Relaxed surfaces of V3W6Mo2 (C2/m)

Miller indices refer to the conventional cell with roughly a = 28.1 Å, b = 4.4 Å, c = 2.7 Å, beta = 93.9°. A slab's termination, or an adsorbate's site, needn't be the most stable one. Unless it was free, the lattice is the bulk crystal's, which may come from another functional.

A (010) slab (10 Mo, 15 V and 30 W atoms), relaxed in r2SCAN:
55
Lattice="2.7143 0 0 0.8944 27.9273 0 0 0 23.5212" pbc="T T F"
W 1.801 2.543 7.416
V 0.912 5.075 7.426
W 2.722 7.587 7.425
W 1.78 10.106 7.438
Mo 0.895 12.686 7.439
Mo 2.714 15.241 7.439
W 1.829 17.821 7.438
W 0.886 20.34 7.425
V 2.696 22.853 7.426
W 1.808 25.384 7.416
V 0 0 7.451
V 1.804 13.964 9.544
Mo 0.907 1.25 9.558
W 2.713 3.828 9.56
W 1.814 6.352 9.566
V 0.908 8.889 9.552
W 2.719 11.422 9.561
W 0.889 16.505 9.561
V 2.701 19.039 9.552
W 1.795 21.575 9.566
W 0.896 24.099 9.56
Mo 2.702 26.677 9.558
V 0 0 11.761
W 1.799 2.535 11.761
V 0.902 5.073 11.761
W 2.718 7.609 11.761
W 1.797 10.127 11.761
Mo 0.903 12.716 11.761
Mo 2.705 15.212 11.761
W 1.812 17.801 11.761
W 0.89 20.318 11.761
V 2.707 22.854 11.761
W 1.81 25.392 11.761
Mo 0.907 1.25 13.963
W 2.713 3.828 13.961
W 1.814 6.352 13.956
V 0.908 8.889 13.969
W 2.719 11.422 13.96
V 1.804 13.964 13.977
W 0.889 16.505 13.96
V 2.701 19.039 13.969
W 1.795 21.575 13.956
W 0.896 24.099 13.961
Mo 2.702 26.677 13.963
V 0 0 16.07
W 1.801 2.543 16.105
V 0.912 5.075 16.095
W 2.722 7.587 16.097
W 1.78 10.106 16.083
Mo 0.895 12.686 16.082
Mo 2.714 15.241 16.082
W 1.829 17.821 16.083
W 0.886 20.34 16.097
V 2.696 22.853 16.095
W 1.808 25.384 16.105

A (80-1) slab (10 Mo, 15 V and 30 W atoms), relaxed in r2SCAN:
55
Lattice="4.3906 0 0 -2.1953 17.1443 0 0 0 23.6089" pbc="T T F"
Mo 2.195 3.167 7.431
Mo 2.195 6.287 7.396
W 2.195 9.455 7.434
W 0 14.061 7.439
W 0 17.141 7.429
W 0 1.598 7.453
V 0 4.71 7.489
W 0 7.877 7.459
V 0 10.943 7.47
W 2.195 12.532 7.452
V 2.195 15.62 7.487
W 0 0.04 9.6
Mo 2.195 1.605 9.588
V 0 3.14 9.582
Mo 2.195 4.689 9.564
W 0 6.262 9.591
W 2.195 7.848 9.578
V 0 9.379 9.589
W 2.195 10.947 9.602
W 0 12.502 9.597
V 2.195 14.055 9.6
W 0 15.594 9.594
Mo 2.195 0.037 11.825
V 0 1.575 11.804
Mo 2.195 3.113 11.784
W 0 4.688 11.796
W 2.195 6.279 11.798
V 0 7.803 11.79
W 2.195 9.372 11.806
W 0 10.922 11.803
V 2.195 12.491 11.819
W 0 14.015 11.811
W 2.195 15.606 11.812
V 0 0.009 14.027
Mo 2.195 1.545 14.021
W 0 3.109 14.009
W 2.195 4.7 14.015
V 0 6.239 14.009
W 2.195 7.792 14.012
W 0 9.347 14.007
V 2.195 10.915 14.02
W 0 12.446 14.031
W 2.195 14.032 14.018
Mo 0 15.605 14.045
V 0 4.674 16.122
V 2.195 9.351 16.139
W 2.195 12.417 16.15
V 2.195 15.584 16.12
W 0 1.552 16.156
W 2.195 3.153 16.18
W 2.195 6.233 16.17
W 0 7.762 16.157
W 0 10.839 16.175
Mo 0 14.007 16.213
Mo 0 17.126 16.177

A (311) slab (10 Mo, 15 V and 30 W atoms), relaxed in r2SCAN:
55
Lattice="5.1618 0 0 -0.0384 14.5923 0 0 0 23.6019" pbc="T T F"
Mo 5.143 0.036 7.42
Mo 4.65 2.656 7.434
W 4.161 5.36 7.43
W 3.695 7.982 7.44
W 0.88 9.291 7.438
W 2.761 13.254 7.435
V 2.294 1.345 7.501
W 1.809 3.992 7.454
V 1.33 6.652 7.473
V 3.211 10.635 7.465
W 0.427 11.917 7.451
Mo 3.703 0.706 9.579
V 0.874 2.015 9.584
Mo 3.216 3.319 9.59
W 0.395 4.668 9.593
W 2.749 6.013 9.584
V 5.081 7.319 9.592
W 2.267 8.65 9.596
W 4.615 9.962 9.592
V 1.789 11.3 9.586
W 4.132 12.6 9.593
W 1.324 13.949 9.574
W 5.099 0.029 11.788
Mo 2.274 1.377 11.789
V 4.615 2.681 11.801
Mo 1.793 3.986 11.813
W 4.13 5.334 11.814
W 1.315 6.682 11.793
V 3.659 7.983 11.806
W 0.84 9.32 11.804
W 3.189 10.636 11.798
V 0.37 11.972 11.796
W 2.714 13.273 11.809
W 3.672 0.694 14.008
Mo 0.852 2.043 14.012
V 3.194 3.348 14.018
Mo 0.364 4.657 14.023
W 2.705 6.006 14.028
W 5.059 7.355 14.009
V 2.24 8.656 14.016
W 4.576 9.994 14.01
W 1.762 11.305 14.006
V 4.109 12.636 14.01
W 1.28 13.942 14.018
W 2.258 1.37 16.148
V 1.773 4.018 16.101
V 0.818 9.321 16.137
V 2.699 13.303 16.129
W 5.069 0.003 16.172
Mo 4.579 2.707 16.168
Mo 4.087 5.327 16.181
W 1.268 6.702 16.167
W 3.602 8.038 16.151
W 3.15 10.665 16.164
W 0.334 11.973 16.162

A (11 1 0) slab (10 Mo, 15 V and 30 W atoms), relaxed in r2SCAN:
55
Lattice="2.7143 0 0 -0.9099 27.8948 0 0 0 23.5782" pbc="T T F"
Mo -0.024 3.844 7.442
W 1.806 8.942 7.42
Mo 0.007 26.635 7.404
V 1.791 1.277 7.48
W 0.864 6.379 7.459
V -0.006 11.455 7.466
W 0.894 13.985 7.47
W 1.804 16.516 7.478
V -0.013 19.023 7.463
W 0.884 21.534 7.466
W 1.839 24.047 7.459
Mo 0.892 2.568 9.544
W 0.004 0.008 9.567
V 1.803 5.093 9.556
Mo -0.008 7.619 9.588
W 0.898 10.17 9.595
W 1.807 12.724 9.594
V -0.006 15.239 9.603
W 0.898 17.767 9.611
W 1.795 20.297 9.609
V -0.005 22.828 9.583
W 0.895 25.348 9.583
W 1.796 1.271 11.786
W 0.003 3.818 11.759
Mo 0.904 6.365 11.751
V 1.804 8.89 11.789
Mo -0.01 11.416 11.827
W 0.892 13.963 11.819
W 1.813 16.51 11.792
V -0.009 19.037 11.819
W 0.888 21.575 11.794
W 1.81 24.101 11.784
V -0.007 26.638 11.759
W 2.711 0.013 13.967
V 0.9 2.542 13.975
W 1.802 5.057 13.985
W -0.003 7.611 13.983
Mo 0.902 10.161 13.99
V 1.806 12.687 14.022
Mo 0.002 15.213 14.034
W 0.891 17.773 14.011
W 1.804 20.328 13.995
V -0.01 22.848 13.995
W 0.904 25.379 13.969
W 1.805 1.265 16.1
W 0 3.796 16.109
V 0.9 6.325 16.113
W 0.031 11.402 16.119
Mo 0.918 13.937 16.136
V 1.818 16.504 16.098
W 0.86 21.629 16.119
W 1.815 24.142 16.112
V -0.002 26.652 16.115
W 1.803 8.838 16.158
Mo -0.022 19.04 16.174

A (100) slab (2 Mo, 3 V and 6 W atoms), relaxed in r2SCAN with the first 3 atoms held:
11
Lattice="2.7143 0 0 0 4.3906 0 0 0 27.4566" pbc="T T F"
V 1.814 0 12.443
W 0.91 2.195 13.724
W 0 0 14.98
V 0.049 0 7.568
Mo 1.829 2.195 8.6
W 0.899 0 9.899
W 2.703 2.195 11.199
V 1.818 2.195 16.276
W 0.939 0 17.514
W 2.698 2.195 18.798
Mo 1.753 0 19.948

A (110) slab (6 Mo, 9 V and 18 W atoms), relaxed in r2SCAN with the first 11 atoms held:
33
Lattice="2.7143 0 0 -0.9099 14.1352 0 0 0 27.3499" pbc="T T F"
W 1.8 10.687 11.707
W 0 8.199 12.098
V 0.901 5.694 12.492
W 1.798 3.188 12.886
V 0 0.682 13.28
W 0.006 12.31 13.674
V 0.904 9.805 14.068
W 1.804 7.3 14.462
W 0.004 4.812 14.853
Mo 0.904 2.255 15.255
Mo 0.9 13.926 15.643
W 1.697 9.895 7.557
W -0.057 7.444 7.832
V 0.888 4.979 8.213
W 1.787 2.521 8.591
V 2.686 0.021 9.002
W 0.018 11.647 9.31
V 0.906 9.115 9.72
W 1.802 6.601 10.129
W -0.006 4.115 10.512
Mo 0.903 1.571 10.907
Mo 0.906 13.242 11.289
W 1.796 11.37 16.056
W -0.004 8.886 16.44
V 0.903 6.385 16.847
W 1.809 3.887 17.231
V -0.006 1.355 17.646
W -0.002 12.96 18.027
V 0.917 10.477 18.373
W 1.809 7.991 18.742
W 0.037 5.532 19.129
Mo 0.975 3.011 19.514
Mo 1.913 0.55 19.782

A (710) slab (8 Mo, 12 V and 24 W atoms), relaxed in r2SCAN:
44
Lattice="2.7143 0 0 -0.9099 20.7636 0 0 0 26.7791" pbc="T T F"
W 1.699 6.941 7.546
W -0.02 9.355 7.977
V 0.848 0.221 8.368
Mo 0.926 11.838 8.467
W 1.747 2.641 8.755
V 1.795 14.219 9.064
W 0.014 5.099 9.204
Mo -0.037 16.718 9.534
V 0.915 7.608 9.754
W 0.891 19.18 10.019
W 1.807 10.086 10.328
W 0.005 0.943 10.573
W 0.004 12.569 10.865
V 0.911 3.405 11.082
Mo 0.889 15.065 11.36
W 1.812 5.889 11.623
V 1.807 17.515 11.878
W 0.004 8.37 12.197
Mo 0.003 19.962 12.464
V 0.901 10.859 12.74
W 1.803 1.694 13.007
W 1.799 13.319 13.297
W 0.005 4.195 13.482
W 0.002 15.82 13.772
V 0.904 6.656 14.039
Mo 0.892 18.316 14.315
W 1.8 9.144 14.582
V 2.712 -0.001 14.901
W -0.008 11.626 15.156
Mo 0.915 2.449 15.419
V 0.893 14.109 15.697
W 1.801 4.945 15.915
W 1.8 16.571 16.206
W -0.003 7.429 16.451
W 0.004 19.098 16.76
V 0.889 9.906 17.025
Mo 1.841 0.796 17.245
W 1.79 12.415 17.575
V 0.01 3.295 17.716
W 0.058 14.873 18.024
Mo 0.879 5.676 18.312
V 0.956 17.293 18.411
W 1.824 8.159 18.803
W 0.106 10.573 19.233

A (60-1) slab (20 Mo, 30 V and 60 W atoms), relaxed in r2SCAN:
110
Lattice="8.7812 0 0 -2.1953 15.7257 0 0 0 26.7906" pbc="T T F"
Mo -0.023 14.023 7.721
Mo 4.415 14.023 7.721
V 6.585 15.456 7.686
W 2.196 12.485 7.911
W 6.587 12.531 7.908
W -0.004 10.962 8.108
W 4.396 10.96 8.108
V 2.193 9.502 8.397
V 6.588 9.471 8.379
W -0.006 7.972 8.551
W 4.397 7.979 8.551
W 2.196 6.474 8.762
W 6.584 6.463 8.773
V 0.005 4.907 9.004
V 4.386 4.927 9.009
W 2.203 3.434 9.149
W 6.577 3.435 9.146
W 0 1.894 9.343
W 4.389 1.868 9.349
Mo 2.189 0.3 9.469
Mo 6.591 0.299 9.467
V 2.195 14.515 9.69
V 6.586 14.452 9.777
Mo 0.005 12.937 9.986
Mo 4.386 12.937 9.986
W 2.195 11.387 10.239
W 6.587 11.368 10.247
W -0.001 9.8 10.478
W 4.392 9.802 10.477
V 2.195 8.29 10.697
V 6.587 8.282 10.701
W 0 6.751 10.903
W 4.391 6.755 10.905
W 2.196 5.222 11.107
W 6.585 5.218 11.11
V 0.001 3.667 11.291
V 4.39 3.671 11.297
W 2.198 2.162 11.486
W 6.582 2.162 11.485
W 0 0.597 11.713
W 4.39 0.597 11.69
Mo 0.011 14.756 11.922
Mo 4.38 14.756 11.921
V 2.195 13.221 12.185
V 6.586 13.22 12.188
Mo 0 11.703 12.447
Mo 4.39 11.703 12.447
W 2.195 10.138 12.681
W 6.586 10.14 12.676
W 0 8.568 12.897
W 4.391 8.569 12.897
V 2.194 7.064 13.109
V 6.586 7.065 13.113
W 0 5.512 13.297
W 4.39 5.512 13.296
W 2.195 3.972 13.494
W 6.586 3.972 13.495
V 0.001 2.42 13.681
V 4.39 2.419 13.677
W 2.196 0.915 13.894
W 6.585 0.915 13.894
W 2.195 15.069 14.114
W 6.586 15.071 14.109
Mo 0 13.507 14.344
Mo 4.391 13.507 14.344
V 2.196 11.99 14.603
V 6.586 11.989 14.606
Mo -0.011 10.454 14.869
Mo 4.402 10.454 14.87
W 2.195 8.887 15.077
W 6.586 8.887 15.101
W -0.003 7.321 15.304
W 4.394 7.322 15.305
V 2.194 5.817 15.499
V 6.587 5.812 15.494
W -0.001 4.262 15.684
W 4.392 4.265 15.68
W 2.196 2.733 15.888
W 6.585 2.728 15.885
V 0.001 1.194 16.094
V 4.39 1.202 16.09
W 0.001 15.41 16.313
W 4.389 15.408 16.313
W 2.195 13.842 16.544
W 6.586 13.822 16.551
Mo -0.005 12.273 16.804
Mo 4.396 12.273 16.804
V 2.196 10.757 17.014
V 6.586 10.694 17.101
Mo 0.006 9.184 17.322
Mo 4.385 9.185 17.324
W 2.195 7.59 17.447
W 6.587 7.615 17.441
W -0.008 6.05 17.642
W 4.4 6.048 17.645
V 2.19 4.577 17.786
V 6.59 4.557 17.782
W -0.001 3.01 18.029
W 4.392 3.021 18.017
W 2.201 1.512 18.24
W 6.58 1.505 18.239
V 4.388 0.012 18.411
V -2.193 15.707 18.393
W 0.004 14.248 18.682
W 4.385 14.249 18.683
W 2.195 12.679 18.882
W 6.586 12.724 18.879
V 2.196 9.754 19.105
Mo 0.023 11.187 19.07
Mo 4.366 11.186 19.069

A (510) slab (12 Mo, 18 V and 36 W atoms), relaxed in r2SCAN:
66
Lattice="2.7143 0 0 0.8944 35.5227 0 0 0 25.0954" pbc="T T F"
V 2.678 0.106 7.652
V 2.666 24.544 7.853
V 0.84 6.708 7.983
W 1.683 13.403 8.196
W 3.483 31.235 8.173
Mo 0.821 2.384 8.419
Mo 2.607 20.178 8.396
W 0.83 26.853 8.663
W 1.731 9.028 8.757
W 2.655 15.737 8.971
W 1.802 33.562 8.96
W 0.882 22.498 9.192
W 1.792 4.691 9.323
W 1.805 29.184 9.535
W 2.715 11.368 9.579
Mo 0.897 18.126 9.763
Mo 1.824 0.405 9.92
W 1.816 24.872 10.153
W 2.713 7.066 10.284
V 0.91 13.747 10.487
V 2.724 31.54 10.48
V 1.827 20.473 10.682
V 2.71 2.722 10.854
V 2.717 27.195 11.091
V 0.917 9.404 11.173
W 1.814 16.094 11.409
W 0.907 33.866 11.491
Mo 2.735 22.812 11.713
Mo 0.908 5.039 11.858
W 0.901 29.543 12.05
W 1.81 11.766 12.075
W 2.73 18.483 12.277
W 0.911 0.719 12.43
W 0.893 25.182 12.665
W 1.789 7.419 12.819
W 2.709 14.135 13.021
W 1.798 31.882 13.046
Mo 0.897 20.862 13.238
Mo 1.783 3.09 13.382
W 1.792 27.558 13.604
W 2.704 9.807 13.687
V 0.887 16.498 13.922
V 2.696 34.229 14.004
V 1.808 23.18 14.242
V 2.692 5.428 14.413
V 0.894 12.154 14.608
V 2.689 29.884 14.616
W 1.805 18.835 14.812
W 2.703 1.03 14.942
Mo 2.694 25.496 15.175
Mo 0.908 7.775 15.333
W 1.804 14.533 15.516
W 0.894 32.24 15.56
W 2.727 21.21 15.772
W 0.922 3.403 15.903
W 1.864 10.165 16.124
W 0.896 27.862 16.136
W 2.787 16.874 16.339
W 1.869 34.571 16.433
Mo 1.912 5.723 16.7
Mo 0.983 23.517 16.676
W 2.835 12.498 16.899
W 1.93 30.19 16.923
V 0.965 19.193 17.113
V 1.853 1.358 17.242
V 1.841 25.795 17.443

A (310) slab (6 Mo, 9 V and 18 W atoms), relaxed in r2SCAN with the first 11 atoms held:
33
Lattice="2.7143 0 0 -0.9099 15.4388 0 0 0 26.282" pbc="T T F"
Mo 0.904 0.191 11.341
V 0.901 4.589 11.694
V 0.904 8.977 12.052
Mo 0.9 13.374 12.405
W 1.798 2.295 12.776
W 1.804 6.683 13.134
W 1.8 11.034 13.509
V 0 0 13.859
W 0.004 4.405 14.208
W 0 8.755 14.584
W 0.006 13.144 14.941
Mo -0.092 13.757 7.568
V 0.816 2.706 7.908
V 0.823 7.088 8.265
Mo 0.825 11.476 8.484
W 1.79 0.427 8.803
W 1.798 4.814 9.156
W 1.809 9.164 9.505
V 1.814 13.558 9.853
W 0.01 2.537 10.234
W -0.001 6.892 10.609
W 0.003 11.261 10.949
Mo 0.901 2.077 15.312
V 0.89 6.445 15.696
V 0.892 10.853 16.06
Mo 0.897 15.256 16.372
W 1.787 4.148 16.77
W 1.827 8.545 17.107
W 1.822 12.929 17.502
V 0.057 1.882 17.758
W 0.132 6.259 18.017
W 0.129 10.642 18.385
W 0.091 15.115 18.728

A (51-2) slab (18 Mo, 27 V and 54 W atoms), relaxed in r2SCAN:
99
Lattice="9.1911 0 0 -1.5645 14.1637 0 0 0 24.9856" pbc="T T F"
Mo 7.46 1.53 7.52
W 0.617 2.842 7.522
W 2.965 4.152 7.545
W 7.732 6.717 7.523
W 5.613 10.517 7.515
W -1.238 11.837 7.542
Mo 1.106 13.151 7.521
V 5.053 0.264 7.612
V 5.369 5.406 7.615
W 0.883 7.974 7.559
V 3.256 9.279 7.6
Mo 3.165 1.722 8.646
W 5.547 2.99 8.639
W 7.91 4.335 8.634
W 3.423 6.873 8.649
W 5.799 8.147 8.645
W 1.321 10.723 8.629
W 3.714 12.002 8.646
Mo 6.072 13.341 8.619
V 0.838 0.434 8.657
V 1.08 5.581 8.665
V -1.008 9.459 8.663
V 5.766 0.64 9.901
Mo 8.149 1.906 9.914
W 1.315 3.213 9.927
W 3.69 4.535 9.942
V 6.048 5.785 9.924
W -0.777 7.086 9.932
W 1.591 8.364 9.949
V 3.946 9.661 9.919
W 6.315 10.912 9.921
W -0.513 12.234 9.939
Mo 1.848 13.538 9.916
V 1.597 0.864 11.218
Mo 3.961 2.128 11.212
W 6.324 3.431 11.205
W -0.5 4.744 11.219
V 1.867 6.011 11.234
W 4.23 7.308 11.212
W 6.594 8.586 11.223
V -0.233 9.884 11.22
W 2.125 11.147 11.201
W 4.493 12.459 11.21
Mo 6.852 13.761 11.197
V 6.599 1.086 12.493
Mo -0.227 2.346 12.498
W 2.137 3.654 12.489
W 4.505 4.973 12.499
V 6.869 6.225 12.498
W 0.038 7.526 12.49
W 2.405 8.809 12.496
V 4.765 10.111 12.488
W 7.13 11.362 12.486
W 0.306 12.681 12.496
Mo 2.67 13.989 12.488
Mo 0.047 0.044 13.774
V 2.411 1.308 13.768
Mo 4.782 2.574 13.789
W 7.141 3.876 13.775
W 0.319 5.188 13.785
V 2.677 6.451 13.765
W 5.041 7.749 13.762
W 7.404 9.027 13.773
V 0.577 10.324 13.751
W 2.943 11.591 13.766
W 5.311 12.904 13.78
W 2.956 4.101 15.047
W 0.852 7.972 15.037
W -1.247 11.8 15.044
Mo 5.05 0.266 15.072
V 7.433 1.532 15.084
Mo 0.595 2.798 15.069
W 5.319 5.424 15.065
V 7.688 6.675 15.067
W 3.22 9.249 15.053
V 5.587 10.551 15.062
W 1.128 13.122 15.058
Mo 0.843 0.45 16.34
V 3.17 1.738 16.329
W 7.921 4.334 16.339
V 3.451 6.877 16.322
W 5.835 8.189 16.34
W -0.979 9.463 16.337
V 1.363 10.754 16.32
W 6.087 13.345 16.347
Mo 5.563 2.994 16.367
W 1.122 5.613 16.357
W 3.724 12 16.351
V 8.145 1.908 17.373
W 3.681 4.498 17.444
V 8.379 7.056 17.386
W 1.56 8.361 17.426
V 6.266 10.929 17.37
W -0.521 12.183 17.441
Mo 5.738 0.641 17.465
Mo 1.337 3.185 17.464
W 6.021 5.818 17.471
W 3.902 9.619 17.463
W 1.826 13.493 17.464

A (40-1) slab (8 Mo, 12 V and 24 W atoms), relaxed in r2SCAN with the first 17 atoms held:
44
Lattice="4.3906 0 0 -2.1953 14.6765 0 0 0 24.833" pbc="T T F"
W 2.195 7.437 10.432
Mo 0 14.047 10.669
V 0 5.94 10.897
W 2.195 12.545 11.122
W 2.195 4.486 11.369
W 0 11.026 11.598
W 0 2.968 11.845
V 2.195 9.572 12.07
Mo 2.195 1.465 12.298
W 0 8.076 12.535
V 0 0 12.775
W 2.195 6.601 13.015
Mo 0 13.212 13.251
V 0 5.104 13.48
W 2.195 11.709 13.704
W 2.195 3.65 13.951
W 0 10.191 14.18
W 0 9.635 7.573
V 0 1.556 7.95
W 2.195 8.21 7.964
Mo 2.196 0.118 8.235
V 0 6.75 8.448
W 2.195 13.351 8.618
W 2.195 5.302 8.839
W 0 11.829 9.038
W 0 3.83 9.313
V 2.195 10.398 9.422
Mo 2.196 2.313 9.656
W 0 8.903 9.962
V 0 0.83 10.203
W 0 2.123 14.424
V 2.195 8.735 14.647
Mo 2.195 0.639 14.909
W 0 7.231 15.162
V 2.196 13.838 15.397
W 2.195 5.761 15.553
Mo 0 12.411 15.813
V 0 4.279 15.987
W 2.195 10.884 16.216
W 2.195 2.869 16.451
W 0 9.443 16.623
W 0 1.365 16.884
V 2.195 8.014 16.923
Mo -0.001 14.598 17.278

A (11-1) slab (10 Mo, 15 V and 30 W atoms), relaxed in r2SCAN with the first 19 atoms held:
55
Lattice="5.1618 0 0 -2.3457 13.9688 0 0 0 26.0723" pbc="T T F"
W 0.443 11.328 11.138
V 2.781 4.966 11.358
Mo 2.781 12.607 11.567
W -0.039 6.236 11.779
V -0.038 13.843 11.986
W 2.307 7.481 12.193
Mo 4.65 1.11 12.405
V -0.512 8.751 12.613
W 1.826 2.389 12.834
W 1.827 9.978 13.039
W 4.177 3.677 13.24
W -0.984 11.265 13.445
V 1.354 4.904 13.666
Mo 1.353 12.544 13.875
W 3.696 6.173 14.087
V -1.466 13.78 14.294
W 0.88 7.418 14.501
Mo 3.223 1.047 14.712
V 3.223 8.688 14.921
V 5.04 0.058 7.664
W 0.025 7.69 7.775
Mo 2.336 1.263 7.925
V 2.231 8.856 8.182
W 4.628 2.478 8.285
W -0.506 10.079 8.473
W 1.812 3.745 8.641
W 1.847 11.376 8.842
V 4.145 4.966 9.065
Mo -0.971 12.654 9.227
W 1.398 6.284 9.443
V 1.382 13.909 9.674
W 3.751 7.528 9.867
Mo 0.918 1.172 10.115
V 0.923 8.814 10.324
W 3.249 2.461 10.538
W 3.255 10.046 10.731
W 0.438 3.745 10.929
W 0.403 2.313 15.149
W 0.389 9.915 15.351
W 2.752 3.605 15.539
W 2.747 11.201 15.733
V -0.079 4.836 15.949
Mo -0.084 12.492 16.204
W 2.252 6.118 16.412
V 2.298 13.727 16.612
W -0.554 7.355 16.835
Mo 1.81 1.011 17.038
V 1.866 8.703 17.217
W 4.16 2.297 17.414
W -0.981 9.901 17.624
W 1.338 3.559 17.792
W 1.396 11.133 17.939
V 3.765 4.78 18.08
Mo -1.523 12.352 18.311
W 0.817 5.947 18.504

A (20-1) slab (16 Mo, 24 V and 48 W atoms), relaxed in r2SCAN:
88
Lattice="8.7812 0 0 -2.1953 14.0797 0 0 0 25.5075" pbc="T T F"
V 6.587 13.993 7.746
V 6.588 8.881 7.938
V 2.195 8.893 7.962
W 2.198 3.777 8.068
W 6.584 3.78 8.07
Mo -0.016 12.718 8.243
Mo 4.406 12.719 8.242
W 0.003 7.503 8.46
W 4.388 7.508 8.453
W 0 2.396 8.698
W 4.392 2.402 8.689
W 2.196 11.34 8.903
W 6.586 11.343 8.898
W 2.203 6.185 9.124
W 6.579 6.19 9.125
Mo 2.193 0.998 9.31
Mo 6.588 0.998 9.31
W 0.002 9.907 9.514
W 4.389 9.909 9.516
V 0.002 4.771 9.751
V 4.389 4.777 9.775
V 2.196 13.74 9.999
V 6.586 13.724 10.074
V 2.196 8.586 10.308
V 6.585 8.578 10.299
W 2.199 3.464 10.554
W 6.583 3.465 10.554
Mo 0.006 12.393 10.767
Mo 4.385 12.394 10.766
W -0.002 7.198 11.02
W 4.392 7.199 11.02
W 0 2.068 11.298
W 4.391 2.066 11.274
W 2.195 11.012 11.497
W 6.586 10.993 11.511
W 2.194 5.831 11.775
W 6.587 5.83 11.774
Mo 2.202 0.655 12.001
Mo 6.579 0.656 12.001
W -0.001 9.588 12.233
W 4.391 9.589 12.234
V 0.001 4.447 12.518
V 4.39 4.449 12.52
V 2.195 13.391 12.749
V 6.586 13.377 12.759
V 2.194 8.242 12.99
V 6.587 8.239 12.988
W 2.196 3.1 13.275
W 6.585 3.099 13.274
Mo -0.007 12.033 13.507
Mo 4.397 12.033 13.507
W 0.001 6.858 13.733
W 4.389 6.858 13.733
W 0 1.677 14.011
W 4.391 1.695 13.996
W 2.195 10.62 14.21
W 6.586 10.622 14.234
W 2.197 5.49 14.488
W 6.584 5.489 14.487
Mo 2.189 0.295 14.741
Mo 6.592 0.294 14.741
W -0.004 9.225 14.954
W 4.394 9.224 14.954
V -0.001 4.103 15.199
V 4.391 4.11 15.208
V 2.195 13.045 15.434
V 6.585 13.028 15.508
V 6.587 7.912 15.733
V 2.193 7.917 15.757
W 2.193 2.781 15.993
W 6.588 2.78 15.991
Mo 0.002 11.691 16.198
Mo 4.388 11.69 16.198
W -0.007 6.504 16.384
W 4.398 6.498 16.382
W -0.001 1.348 16.604
W 4.391 1.345 16.609
W 2.196 10.293 16.809
W 6.585 10.286 16.818
W 2.193 5.185 17.047
W 6.588 5.18 17.054
Mo 4.375 14.049 17.265
Mo 0.016 14.05 17.264
W -0.003 8.912 17.439
W 4.392 8.908 17.437
V 0.001 3.795 17.545
V 4.388 3.807 17.57
V 2.194 12.776 17.761

A (401) slab (10 Mo, 15 V and 30 W atoms), relaxed in r2SCAN:
55
Lattice="4.3906 0 0 -2.1953 15.3349 0 0 0 26.8913" pbc="T T F"
Mo 2.195 1.429 7.51
W 0 14.19 7.782
W 0 11.517 7.974
V 0 8.88 8.277
W 0 6.127 8.442
W 0 0.668 8.689
V 0 3.484 8.663
V 2.195 13.343 8.947
W 2.195 10.647 9.178
W 2.195 7.991 9.388
Mo 2.195 5.269 9.592
Mo 2.195 2.599 9.781
W 0 15.19 10.112
W 0 12.518 10.303
V 0 9.839 10.527
W 0 7.16 10.751
V 0 4.462 10.949
W 0 1.795 11.183
V 2.195 14.449 11.431
W 2.195 11.769 11.656
W 2.195 9.086 11.872
Mo 2.195 6.37 12.112
Mo 2.195 3.729 12.305
W 2.195 1.007 12.565
W 0 13.661 12.784
V 0 10.968 13.012
W 0 8.285 13.247
V 0 5.609 13.446
W 0 2.934 13.644
V 0 0.251 13.88
W 2.195 12.893 14.107
W 2.195 10.212 14.326
Mo 2.195 7.489 14.586
Mo 2.195 4.849 14.779
W 2.195 2.133 15.019
W 0 14.784 15.235
V 0 12.105 15.46
W 0 9.424 15.708
V 0 6.757 15.942
W 0 4.059 16.14
V 0 1.38 16.364
W 2.195 14.035 16.588
W 2.195 11.364 16.78
Mo 2.195 8.62 17.11
Mo 2.195 5.95 17.299
W 2.195 3.228 17.504
W 2.195 0.572 17.713
V 0 13.211 17.944
V 0 7.735 18.229
W 0 10.551 18.202
W 0 5.092 18.45
V 0 2.339 18.614
W 2.195 15.036 18.917
W 2.195 12.364 19.109
Mo 2.195 9.79 19.381

A (201) slab (8 Mo, 12 V and 24 W atoms), relaxed in r2SCAN with the first 16 atoms held:
44
Lattice="4.3906 0 0 -2.1953 14.4263 0 0 0 25.0145" pbc="T T F"
W 0 4.05 10.728
V 0 6.73 10.959
W 0 9.411 11.193
W 0 12.079 11.446
Mo 2.195 0.384 11.667
Mo 2.195 3.025 11.917
W 2.195 5.757 12.138
W 2.195 8.425 12.39
V 2.195 11.106 12.624
W 2.195 13.786 12.856
V 0 2.046 13.105
W 0 4.732 13.355
V 0 7.412 13.586
W 0 10.093 13.821
W 0 12.761 14.073
Mo 2.195 1.066 14.294
V 2.195 9.88 7.707
W 2.195 12.465 7.782
V 0 0.765 8.099
W 0 3.426 8.285
V -0.001 6.121 8.541
W 0 8.805 8.678
W 0 11.45 8.822
Mo 0 14.177 9.05
Mo 2.195 2.372 9.289
W 2.195 5.079 9.525
W 2.195 7.737 9.699
V 2.195 10.44 10.022
W 2.195 13.103 10.232
V 0 1.344 10.469
Mo 2.195 3.721 14.558
W 2.195 6.441 14.765
W 2.195 9.1 15.002
V 2.195 11.798 15.328
W 0 0.037 15.484
V 0 2.696 15.698
W 0 5.392 15.993
V 0 8.055 16.199
W 0 10.717 16.382
W 0.001 13.388 16.561
Mo 2.195 1.663 16.749
Mo 2.195 4.309 17.014
W 2.195 7.059 17.217
W 2.196 9.693 17.424
